Relaxed structures from a DFT study of Nb on Co's site in Co (P63/mmc)

They can include metastable forms and reference structures, such as a clean host or a free molecule. Learned potentials proposed many of the starting structures, and made any amorphous part.

A periodic cell (Co95Nb, net moment 157.4 μB), relaxed in RPBE:
96
Lattice="10.0649 0 0 -5.0325 8.7165 0 0 0 12.2159" pbc="T T T"
Co 2.58 1.448 1.013
Co 7.492 1.448 1.013
Nb 0.002 1.453 1.014
Co 5.036 1.45 1.013
Co 3.783 3.636 1.013
Co 6.289 3.636 1.013
Co -1.28 3.688 1.013
Co 1.287 3.688 1.013
Co -2.509 5.814 1.013
Co 0.004 5.823 1.013
Co 2.517 5.814 1.013
Co 5.036 5.807 1.013
Co -3.736 7.942 1.013
Co 3.743 7.942 1.013
Co -1.245 7.986 1.013
Co 1.252 7.986 1.013
Co 2.505 2.898 3.032
Co 5.036 2.905 3.049
Co 7.567 2.898 3.032
Co 3.777 5.087 3.049
Co 6.296 5.087 3.049
Co 5.036 7.282 3.032
Co 1.297 0.707 3.11
Co 3.786 0.725 3.055
Co 6.286 0.725 3.055
Co 8.775 0.707 3.11
Co 0.003 2.948 3.11
Co -1.256 5.094 3.055
Co 1.264 5.094 3.055
Co -2.506 7.259 3.055
Co 0.004 7.265 3.056
Co 2.513 7.259 3.055
Co 0.004 1.454 5.079
Co 2.528 1.46 5.101
Co 5.036 1.456 5.09
Co 7.544 1.46 5.101
Co -1.264 3.637 5.101
Co 1.271 3.637 5.101
Co 3.779 3.634 5.077
Co 6.293 3.634 5.077
Co -2.515 5.811 5.089
Co 0.004 5.811 5.089
Co 2.522 5.811 5.09
Co 5.036 5.81 5.077
Co -3.772 7.981 5.101
Co -1.256 7.992 5.089
Co 1.263 7.992 5.089
Co 3.779 7.981 5.101
Co 1.264 0.726 7.12
Co 3.781 0.724 7.12
Co 6.292 0.724 7.12
Co 8.808 0.726 7.121
Co 0.004 2.91 7.121
Co 2.524 2.909 7.12
Co 5.036 2.909 7.12
Co 7.549 2.909 7.121
Co -1.252 5.09 7.121
Co 1.26 5.09 7.121
Co 3.78 5.085 7.12
Co 6.293 5.085 7.121
Co -2.508 7.265 7.121
Co 0.004 7.265 7.12
Co 2.515 7.265 7.121
Co 5.036 7.261 7.121
Co 2.528 1.46 9.141
Co 7.544 1.46 9.141
Co -1.264 3.637 9.141
Co 1.271 3.637 9.141
Co -3.772 7.982 9.141
Co 3.779 7.982 9.141
Co 0.004 1.454 9.163
Co 5.036 1.456 9.152
Co 3.779 3.634 9.165
Co 6.293 3.634 9.165
Co -2.515 5.811 9.152
Co 0.004 5.811 9.153
Co 2.522 5.811 9.152
Co 5.036 5.811 9.165
Co -1.256 7.992 9.153
Co 1.263 7.992 9.153
Co 1.297 0.707 11.131
Co 8.775 0.707 11.132
Co 0.003 2.948 11.132
Co 3.786 0.725 11.186
Co 6.286 0.725 11.186
Co 2.505 2.898 11.209
Co 5.036 2.905 11.192
Co 7.567 2.898 11.209
Co -1.256 5.094 11.186
Co 1.264 5.094 11.186
Co 3.777 5.087 11.192
Co 6.296 5.087 11.192
Co -2.506 7.259 11.186
Co 0.004 7.265 11.185
Co 2.514 7.259 11.186
Co 5.036 7.282 11.209

A periodic cell (Co95Nb, net moment 152.8 μB), relaxed in RPBE:
96
Lattice="10.0649 0 0 -5.0325 8.7165 0 0 0 12.2159" pbc="T T T"
Co 2.576 1.447 1.018
Co 5.032 1.449 1.018
Co 7.488 1.447 1.018
Nb 0 1.453 1.018
Co 3.779 3.635 1.018
Co 6.286 3.635 1.018
Co -1.284 3.687 1.018
Co 1.284 3.687 1.018
Co -2.513 5.813 1.018
Co 0 5.821 1.018
Co 2.513 5.813 1.018
Co 5.032 5.805 1.018
Co -3.74 7.941 1.018
Co 3.74 7.941 1.018
Co -1.25 7.985 1.018
Co 1.25 7.985 1.018
Co 2.501 2.897 3.038
Co 7.564 2.897 3.038
Co 5.032 7.281 3.038
Co 1.294 0.706 3.116
Co 3.782 0.724 3.061
Co 6.283 0.724 3.061
Co 8.771 0.706 3.116
Co 0 2.947 3.116
Co 5.032 2.904 3.055
Co -1.26 5.092 3.061
Co 1.26 5.092 3.061
Co 3.773 5.085 3.055
Co 6.292 5.085 3.055
Co -2.511 7.258 3.061
Co 0 7.264 3.061
Co 2.511 7.258 3.061
Co 0 1.453 5.084
Co 2.524 1.459 5.106
Co 5.032 1.455 5.095
Co 7.54 1.459 5.106
Co -1.267 3.636 5.106
Co 1.267 3.636 5.106
Co 3.776 3.633 5.082
Co 6.289 3.633 5.082
Co -2.518 5.81 5.095
Co 0 5.81 5.094
Co 2.518 5.81 5.095
Co 5.032 5.809 5.082
Co -3.775 7.98 5.106
Co -1.259 7.991 5.094
Co 1.259 7.991 5.094
Co 3.775 7.98 5.106
Co 1.26 0.725 7.126
Co 3.777 0.723 7.126
Co 6.288 0.723 7.126
Co 8.805 0.725 7.126
Co 0 2.908 7.126
Co 2.52 2.908 7.126
Co 5.032 2.907 7.126
Co 7.545 2.908 7.126
Co -1.256 5.089 7.126
Co 1.256 5.089 7.126
Co 3.776 5.084 7.126
Co 6.289 5.084 7.126
Co -2.512 7.263 7.126
Co 0 7.264 7.126
Co 2.512 7.263 7.126
Co 5.032 7.26 7.126
Co 2.524 1.459 9.146
Co 7.54 1.459 9.146
Co -1.267 3.636 9.146
Co 1.267 3.636 9.146
Co -3.775 7.98 9.146
Co 3.775 7.98 9.146
Co 0 1.453 9.168
Co 5.032 1.455 9.157
Co 3.776 3.633 9.17
Co 6.289 3.633 9.17
Co -2.518 5.81 9.157
Co 0 5.81 9.158
Co 2.518 5.81 9.157
Co 5.032 5.809 9.17
Co -1.259 7.991 9.158
Co 1.259 7.991 9.158
Co 1.294 0.706 11.136
Co 8.771 0.706 11.136
Co 0 2.947 11.136
Co 3.782 0.724 11.191
Co 6.283 0.724 11.191
Co 2.501 2.897 11.214
Co 5.032 2.904 11.197
Co 7.564 2.897 11.214
Co -1.26 5.092 11.191
Co 1.26 5.092 11.191
Co 3.773 5.085 11.197
Co 6.292 5.085 11.197
Co -2.511 7.258 11.191
Co 0 7.264 11.19
Co 2.511 7.258 11.191
Co 5.032 7.281 11.214

A periodic cell (Co95Nb, net moment 145.7 μB), relaxed in PBEsol:
96
Lattice="9.825 0 0 -4.9125 8.5087 0 0 0 11.9028" pbc="T T T"
Nb 0 1.418 0.992
Co 2.516 1.415 0.992
Co 4.912 1.414 0.992
Co 7.309 1.415 0.992
Co 3.689 3.548 0.992
Co 6.136 3.548 0.992
Co -1.255 3.598 0.992
Co 1.255 3.598 0.992
Co -2.452 5.675 0.992
Co 0 5.68 0.992
Co 2.452 5.675 0.992
Co 4.912 5.667 0.992
Co -3.652 7.75 0.992
Co 3.652 7.75 0.992
Co -1.221 7.796 0.992
Co 1.221 7.796 0.992
Co 1.264 0.688 3.034
Co 3.692 0.708 2.983
Co 6.133 0.708 2.983
Co 8.561 0.688 3.034
Co 2.443 2.828 2.964
Co 4.912 2.835 2.976
Co 7.382 2.828 2.964
Co 0 2.878 3.034
Co -1.231 4.971 2.983
Co 1.231 4.971 2.983
Co 3.683 4.964 2.976
Co 6.142 4.964 2.976
Co -2.451 7.085 2.983
Co 0 7.091 2.981
Co 2.451 7.085 2.983
Co 4.912 7.106 2.964
Co 0 1.418 4.956
Co 2.465 1.423 4.975
Co 4.912 1.421 4.964
Co 7.36 1.423 4.975
Co -1.237 3.55 4.975
Co 1.237 3.55 4.975
Co 3.685 3.546 4.953
Co 6.139 3.546 4.953
Co -2.459 5.671 4.964
Co 0 5.672 4.963
Co 2.459 5.671 4.964
Co 4.912 5.671 4.953
Co -3.685 7.79 4.975
Co -1.229 7.8 4.963
Co 1.229 7.8 4.963
Co 3.685 7.79 4.975
Co 1.229 0.708 6.943
Co 3.687 0.706 6.943
Co 6.138 0.706 6.943
Co 8.596 0.708 6.943
Co 0 2.838 6.943
Co 2.46 2.838 6.943
Co 4.912 2.839 6.943
Co 7.365 2.838 6.943
Co -1.227 4.967 6.943
Co 1.227 4.967 6.943
Co 3.686 4.962 6.943
Co 6.139 4.962 6.943
Co -2.453 7.09 6.943
Co 0 7.091 6.943
Co 2.453 7.09 6.943
Co 4.912 7.087 6.943
Co 0 1.418 8.931
Co 2.465 1.423 8.912
Co 4.912 1.421 8.923
Co 7.36 1.423 8.912
Co -1.237 3.55 8.912
Co 1.237 3.55 8.912
Co 3.685 3.546 8.934
Co 6.139 3.546 8.934
Co -2.459 5.671 8.923
Co 0 5.672 8.923
Co 2.459 5.671 8.923
Co 4.912 5.671 8.934
Co -3.685 7.79 8.912
Co -1.229 7.8 8.923
Co 1.229 7.8 8.923
Co 3.685 7.79 8.912
Co 1.264 0.688 10.852
Co 3.692 0.708 10.903
Co 6.133 0.708 10.903
Co 8.561 0.688 10.852
Co 2.443 2.828 10.923
Co 4.912 2.835 10.91
Co 7.382 2.828 10.923
Co 0 2.878 10.852
Co -1.231 4.971 10.903
Co 1.231 4.971 10.903
Co 3.683 4.964 10.91
Co 6.142 4.964 10.91
Co -2.451 7.085 10.903
Co 0 7.091 10.906
Co 2.451 7.085 10.903
Co 4.912 7.106 10.923
